Relaxed structures from a DFT study of B on Si's site next to Si on N's site in Si3N4 (P63/m)

They can include metastable forms, forms that only their symmetry keeps from distorting, and reference structures, such as a clean host or a free molecule. Many lattices were held, and may come from another functional. Learned potentials proposed many of the starting structures, and made any amorphous part.

A supercell with the defect (1 B, 47 N and 36 Si atoms, charge +1, net moment 1 μB), relaxed in r2SCAN:
84
Lattice="3.8027 -6.5865 -5.8122 3.8027 6.5865 -5.8122 7.6055 0 5.8122" pbc="T T T"
N 6.189 -1.982 -9.454
N 9.773 -0.082 -9.413
N 6.611 2.172 -9.415
Si 9.953 -1.123 -8.061
Si 5.383 -1.529 -7.984
Si 7.394 2.674 -7.944
N 10.074 -0.257 -6.595
Si 9.872 1.476 -6.566
Si 7.816 -2.665 -6.529
N 6.233 -1.966 -6.523
Si 5.146 1.11 -6.539
N 6.597 2.054 -6.536
N 11.416 -2.199 -5.175
N 5.191 -4.528 -5.09
Si 3.583 -3.896 -5.071
N 8.613 -2.144 -5.079
Si 12.997 -1.51 -5.119
Si 10.037 -1.165 -5.1
N 5.158 0.172 -5.081
N 12.84 0.212 -5.096
N 9.03 1.711 -5.099
Si 7.441 2.315 -5.07
N 4.682 4.454 -5.106
Si 5.951 5.612 -5.077
N 3.808 -2.193 -5.03
Si 5.398 -1.541 -5.046
Si 7.764 4.441 -4.578
N 7.617 -4.371 -3.651
Si 5.994 -4.952 -3.619
N 10.402 -4.368 -3.643
Si 7.814 -2.646 -3.612
N 6.216 -1.961 -3.558
N 10.063 -0.258 -3.618
N 2.386 -0.212 -3.611
Si 5.111 1.086 -3.615
Si 12.814 1.148 -3.628
Si 9.879 1.447 -3.632
N 6.59 1.965 -3.611
N 3.784 2.182 -3.639
N 11.427 2.194 -3.64
Si 3.955 3.892 -3.639
N 7.627 4.406 -2.636
Si 9.285 5.153 -2.281
Si 11.202 -3.902 -2.177
N 8.624 -2.175 -2.162
Si 10.035 -1.177 -2.159
N 12.795 0.188 -2.188
N 9.01 1.962 -2.207
Si 7.411 2.592 -2.243
N 4.816 4.383 -2.199
N 5.212 -4.52 -2.134
N 11.409 -2.203 -2.149
Si 5.396 -1.509 -2.06
Si 2.401 -1.143 -2.145
N 5.129 0.191 -2.14
N 3.786 -2.19 -1.994
N 6.601 2.223 -0.771
Si 11.574 3.891 -0.762
N 9.982 4.605 -0.805
Si 9.002 -5.409 -0.725
N 7.619 -4.377 -0.727
N 10.408 -4.413 -0.722
Si 7.823 -2.656 -0.697
N 10.001 -0.213 -0.717
N 2.264 -0.133 -0.744
Si 5.196 1.17 -0.729
Si 9.813 1.501 -0.729
Si 2.203 1.592 -0.734
N 3.817 2.205 -0.709
N 11.398 2.182 -0.73
N 6.294 -1.826 -0.59
N 8.695 -2.217 0.726
B 5.857 -1.205 0.727
Si 10.048 -1.151 0.743
N 5.362 0.224 0.725
N 8.974 1.954 0.714
Si 7.409 2.678 0.705
N 6.357 -1.795 2.073
Si 7.862 -2.682 2.154
Si 5.208 1.198 2.162
Si 9.797 1.512 2.178
N 8.634 -2.206 3.636
N 5.205 0.248 3.614
N 8.989 2.017 3.616

A supercell with the defect (1 B, 47 N and 36 Si atoms, charge +1, net moment 1 μB), relaxed in HSE06:
84
Lattice="3.8027 -6.5865 -5.8122 3.8027 6.5865 -5.8122 7.6055 0 5.8122" pbc="T T T"
N 6.19 -1.981 -9.456
N 9.778 -0.081 -9.415
N 6.609 2.174 -9.416
Si 9.955 -1.123 -8.063
Si 5.384 -1.531 -7.985
Si 7.392 2.675 -7.944
N 10.073 -0.257 -6.597
Si 9.871 1.475 -6.566
Si 7.818 -2.666 -6.529
N 6.234 -1.968 -6.524
Si 5.145 1.109 -6.538
N 6.594 2.058 -6.535
N 11.417 -2.199 -5.178
N 5.189 -4.53 -5.089
Si 3.581 -3.895 -5.072
N 8.614 -2.146 -5.079
Si 12.997 -1.51 -5.121
Si 10.037 -1.165 -5.102
N 5.161 0.17 -5.08
N 12.838 0.213 -5.096
N 9.028 1.708 -5.099
Si 7.44 2.312 -5.07
N 4.681 4.455 -5.107
Si 5.951 5.613 -5.077
N 3.808 -2.193 -5.03
Si 5.399 -1.544 -5.046
Si 7.765 4.439 -4.569
N 7.617 -4.372 -3.651
Si 5.993 -4.951 -3.618
N 10.402 -4.369 -3.644
Si 7.816 -2.648 -3.612
N 6.216 -1.963 -3.557
N 10.063 -0.258 -3.619
N 2.389 -0.211 -3.612
Si 5.11 1.084 -3.614
Si 12.812 1.148 -3.627
Si 9.878 1.448 -3.631
N 6.586 1.968 -3.612
N 3.784 2.182 -3.638
N 11.426 2.196 -3.639
Si 3.956 3.892 -3.64
N 7.627 4.406 -2.638
Si 9.285 5.153 -2.283
Si 11.201 -3.902 -2.178
N 8.624 -2.175 -2.161
Si 10.036 -1.177 -2.16
N 12.796 0.187 -2.187
N 9.008 1.961 -2.207
Si 7.41 2.593 -2.244
N 4.816 4.384 -2.199
N 5.208 -4.522 -2.134
N 11.409 -2.203 -2.149
Si 5.396 -1.512 -2.058
Si 2.404 -1.142 -2.145
N 5.133 0.189 -2.139
N 3.787 -2.19 -1.991
N 6.601 2.223 -0.773
Si 11.575 3.892 -0.762
N 9.982 4.606 -0.807
Si 9 -5.409 -0.725
N 7.617 -4.376 -0.727
N 10.406 -4.412 -0.723
Si 7.823 -2.654 -0.696
N 10.003 -0.213 -0.719
N 2.27 -0.132 -0.743
Si 5.197 1.168 -0.728
Si 9.814 1.502 -0.729
Si 2.204 1.593 -0.733
N 3.818 2.204 -0.708
N 11.397 2.182 -0.731
N 6.292 -1.826 -0.586
N 8.694 -2.214 0.727
B 5.861 -1.203 0.728
Si 10.05 -1.15 0.742
N 5.362 0.221 0.725
N 8.974 1.954 0.715
Si 7.408 2.679 0.704
N 6.351 -1.797 2.068
Si 7.862 -2.68 2.155
Si 5.209 1.197 2.161
Si 9.797 1.513 2.179
N 8.633 -2.202 3.636
N 5.207 0.248 3.614
N 8.988 2.016 3.618

A supercell with the defect (1 B, 47 N and 36 Si atoms, charge +1, net moment 1 μB), relaxed in PBEsol:
84
Lattice="3.8027 -6.5865 -5.8122 3.8027 6.5865 -5.8122 7.6055 0 5.8122" pbc="T T T"
N 6.201 -1.992 -9.455
N 9.776 -0.067 -9.413
N 6.596 2.168 -9.415
Si 9.974 -1.116 -8.065
Si 5.391 -1.547 -7.983
Si 7.374 2.677 -7.943
N 10.084 -0.246 -6.597
Si 9.864 1.486 -6.568
Si 7.836 -2.668 -6.53
N 6.245 -1.978 -6.523
Si 5.133 1.094 -6.539
N 6.579 2.05 -6.538
N 11.416 -2.199 -5.179
N 5.182 -4.513 -5.09
Si 3.563 -3.895 -5.071
N 8.625 -2.139 -5.077
Si 13.005 -1.525 -5.119
Si 10.046 -1.15 -5.1
N 5.154 0.155 -5.081
N 12.834 0.198 -5.095
N 9.016 1.71 -5.1
Si 7.423 2.319 -5.072
N 4.7 4.455 -5.106
Si 5.965 5.626 -5.077
N 3.807 -2.193 -5.025
Si 5.407 -1.561 -5.044
Si 7.784 4.448 -4.594
N 7.617 -4.372 -3.653
Si 5.987 -4.933 -3.618
N 10.387 -4.371 -3.643
Si 7.83 -2.649 -3.612
N 6.224 -1.975 -3.553
N 2.392 -0.198 -3.611
N 10.071 -0.246 -3.617
Si 5.099 1.07 -3.614
Si 12.802 1.135 -3.627
Si 9.87 1.462 -3.631
N 6.573 1.966 -3.612
N 3.785 2.182 -3.639
N 11.425 2.195 -3.64
Si 3.975 3.89 -3.638
N 7.63 4.406 -2.645
Si 9.288 5.135 -2.283
Si 11.185 -3.902 -2.177
N 8.637 -2.172 -2.16
Si 10.045 -1.164 -2.157
N 12.788 0.172 -2.189
N 9 1.979 -2.208
Si 7.395 2.605 -2.246
N 4.837 4.381 -2.199
N 5.203 -4.501 -2.133
N 11.408 -2.204 -2.145
Si 5.402 -1.53 -2.055
Si 2.412 -1.128 -2.144
N 5.121 0.173 -2.139
N 3.784 -2.19 -1.977
N 6.587 2.223 -0.772
Si 11.591 3.889 -0.762
N 9.991 4.594 -0.805
Si 8.989 -5.424 -0.725
N 7.616 -4.377 -0.727
N 10.394 -4.421 -0.722
Si 7.835 -2.658 -0.696
N 10.004 -0.198 -0.717
N 2.265 -0.116 -0.746
Si 5.189 1.157 -0.728
Si 9.805 1.519 -0.73
Si 2.198 1.612 -0.734
N 3.819 2.204 -0.707
N 11.397 2.182 -0.73
N 6.3 -1.836 -0.582
N 8.711 -2.217 0.725
B 5.859 -1.222 0.73
Si 10.058 -1.136 0.743
N 5.36 0.206 0.725
N 8.964 1.965 0.715
Si 7.392 2.68 0.705
N 6.364 -1.802 2.068
Si 7.877 -2.683 2.154
Si 5.198 1.184 2.161
Si 9.791 1.529 2.177
N 8.65 -2.204 3.635
N 5.195 0.233 3.614
N 8.981 2.032 3.615

A supercell with the defect (1 B, 47 N and 36 Si atoms, charge +1, net moment 1 μB), relaxed in RPBE:
84
Lattice="3.8027 -6.5865 -5.8122 3.8027 6.5865 -5.8122 7.6055 0 5.8122" pbc="T T T"
N 6.202 -1.988 -9.455
N 9.763 -0.069 -9.413
N 6.602 2.165 -9.414
Si 9.968 -1.116 -8.066
Si 5.391 -1.543 -7.984
Si 7.378 2.676 -7.942
N 10.081 -0.247 -6.597
Si 9.865 1.485 -6.567
Si 7.833 -2.666 -6.529
N 6.245 -1.971 -6.523
Si 5.137 1.096 -6.539
N 6.583 2.048 -6.538
N 11.417 -2.199 -5.181
N 5.183 -4.514 -5.09
Si 3.567 -3.895 -5.071
N 8.621 -2.134 -5.077
Si 13.005 -1.523 -5.12
Si 10.044 -1.152 -5.101
N 5.156 0.157 -5.081
N 12.841 0.2 -5.096
N 9.016 1.711 -5.1
Si 7.425 2.322 -5.072
N 4.702 4.452 -5.106
Si 5.964 5.624 -5.077
N 3.807 -2.193 -5.023
Si 5.406 -1.557 -5.044
Si 7.782 4.45 -4.598
N 7.617 -4.372 -3.653
Si 5.987 -4.936 -3.618
N 10.39 -4.373 -3.643
Si 7.827 -2.648 -3.612
N 6.224 -1.969 -3.554
N 2.386 -0.201 -3.61
N 10.069 -0.247 -3.618
Si 5.102 1.072 -3.615
Si 12.805 1.136 -3.628
Si 9.87 1.46 -3.631
N 6.578 1.96 -3.612
N 3.785 2.181 -3.64
N 11.425 2.195 -3.64
Si 3.973 3.891 -3.638
N 7.63 4.407 -2.642
Si 9.29 5.138 -2.283
Si 11.188 -3.903 -2.177
N 8.633 -2.169 -2.161
Si 10.042 -1.165 -2.158
N 12.793 0.174 -2.189
N 9.001 1.975 -2.207
Si 7.398 2.602 -2.247
N 4.833 4.381 -2.198
N 5.204 -4.502 -2.133
N 11.409 -2.204 -2.146
Si 5.402 -1.527 -2.055
Si 2.409 -1.13 -2.143
N 5.123 0.175 -2.139
N 3.784 -2.189 -1.973
N 6.589 2.221 -0.773
Si 11.589 3.889 -0.762
N 9.992 4.596 -0.805
Si 8.993 -5.423 -0.725
N 7.618 -4.377 -0.727
N 10.4 -4.424 -0.722
Si 7.834 -2.657 -0.697
N 9.999 -0.201 -0.717
N 2.258 -0.118 -0.745
Si 5.19 1.158 -0.729
Si 9.806 1.516 -0.73
Si 2.197 1.609 -0.734
N 3.819 2.205 -0.707
N 11.398 2.181 -0.73
N 6.3 -1.835 -0.585
N 8.71 -2.218 0.725
B 5.855 -1.222 0.73
Si 10.056 -1.138 0.743
N 5.358 0.208 0.725
N 8.963 1.959 0.715
Si 7.394 2.679 0.704
N 6.368 -1.798 2.07
Si 7.876 -2.683 2.154
Si 5.2 1.185 2.161
Si 9.791 1.525 2.177
N 8.648 -2.205 3.635
N 5.199 0.235 3.615
N 8.981 2.028 3.615
